Relaxed structures: Pm-3m ZrRh3(111) on Fm-3m Rh(111)

1 cell of ZrRh3(111) on 4 of Rh(111), with [1-10] along [10-1]; the film is strained by −3.2% and −3.2% in the plane and +2.0% along its normal. The learned potential PET-MAD placed the film on the substrate, for up to three pairs of terminations. DFT then relaxed up to 6 Å on each side of the interface, with the rest of the substrate held and the rest of the film rigid, and the same atoms of each slab alone.

The interface (42 Rh and 6 Zr atoms), relaxed in r2SCAN+rVV10:
48
Lattice="5.3662 0 0 -2.6831 4.6473 0 0 0 38.4" pbc="T T F"
Rh 1.344 0.774 6.921
Rh 4.027 0.774 6.921
Rh 0.002 3.098 6.921
Rh 2.685 3.098 6.921
Rh 0.001 1.547 9.06
Rh 2.684 1.547 9.06
Rh -1.341 3.871 9.06
Rh 1.342 3.871 9.06
Rh 0.006 0.005 11.223
Rh 2.689 0.005 11.223
Rh -1.336 2.328 11.223
Rh 1.347 2.328 11.223
Rh 1.349 0.78 13.411
Rh 4.033 0.778 13.426
Rh 0.009 3.101 13.411
Rh 2.689 3.102 13.411
Rh 0.013 1.551 15.61
Rh 2.693 1.552 15.61
Rh -1.329 3.874 15.551
Rh 1.354 3.874 15.61
Rh 0.015 0.001 17.794
Rh 2.676 0.003 17.791
Rh -1.34 2.342 17.791
Rh 1.348 2.329 17.788
Rh 1.351 0.797 20.001
Rh 0.029 3.091 19.996
Rh 2.676 3.093 20.001
Zr 4.034 0.779 20.12
Rh 0.014 1.557 22.345
Rh 2.689 1.556 22.347
Zr -1.334 3.878 22.349
Rh 1.35 3.872 22.345
Rh 0.005 0.007 24.648
Rh 2.689 0.006 24.645
Rh -1.335 2.331 24.645
Zr 1.348 2.331 24.662
Rh 1.344 0.783 26.949
Rh 0.001 3.107 26.95
Zr 4.027 0.784 26.95
Rh 2.685 3.107 26.951
Rh 0.003 1.561 29.241
Rh 2.684 1.56 29.24
Zr -1.341 3.885 29.243
Rh 1.344 3.881 29.24
Rh 0.011 0.008 31.506
Rh 2.683 0.009 31.506
Rh -1.337 2.343 31.501
Zr 1.347 2.334 31.49

The strained slab of Pm-3m ZrRh3(111) alone (18 Rh and 6 Zr atoms), relaxed in r2SCAN+rVV10:
24
Lattice="5.3662 0 0 -2.6831 4.6473 0 0 0 25.6" pbc="T T F"
Rh 1.352 0.775 7.087
Zr 4.032 0.782 7.107
Rh 0.005 3.107 7.06
Rh 2.698 3.106 7.087
Rh 0.006 1.554 9.343
Zr -1.329 3.877 9.344
Rh 1.351 3.882 9.343
Rh 2.696 1.553 9.358
Rh 0.012 0.004 11.64
Rh 2.694 0.004 11.641
Rh -1.33 2.329 11.641
Zr 1.355 2.328 11.672
Rh 1.349 0.781 13.947
Zr 4.032 0.782 13.948
Rh 0.007 3.105 13.947
Rh 2.691 3.105 13.948
Rh 0.008 1.559 16.239
Rh 2.689 1.558 16.238
Zr -1.335 3.883 16.241
Rh 1.349 3.879 16.238
Rh 0.016 0.006 18.503
Rh 2.688 0.007 18.504
Rh -1.332 2.342 18.499
Zr 1.352 2.332 18.488
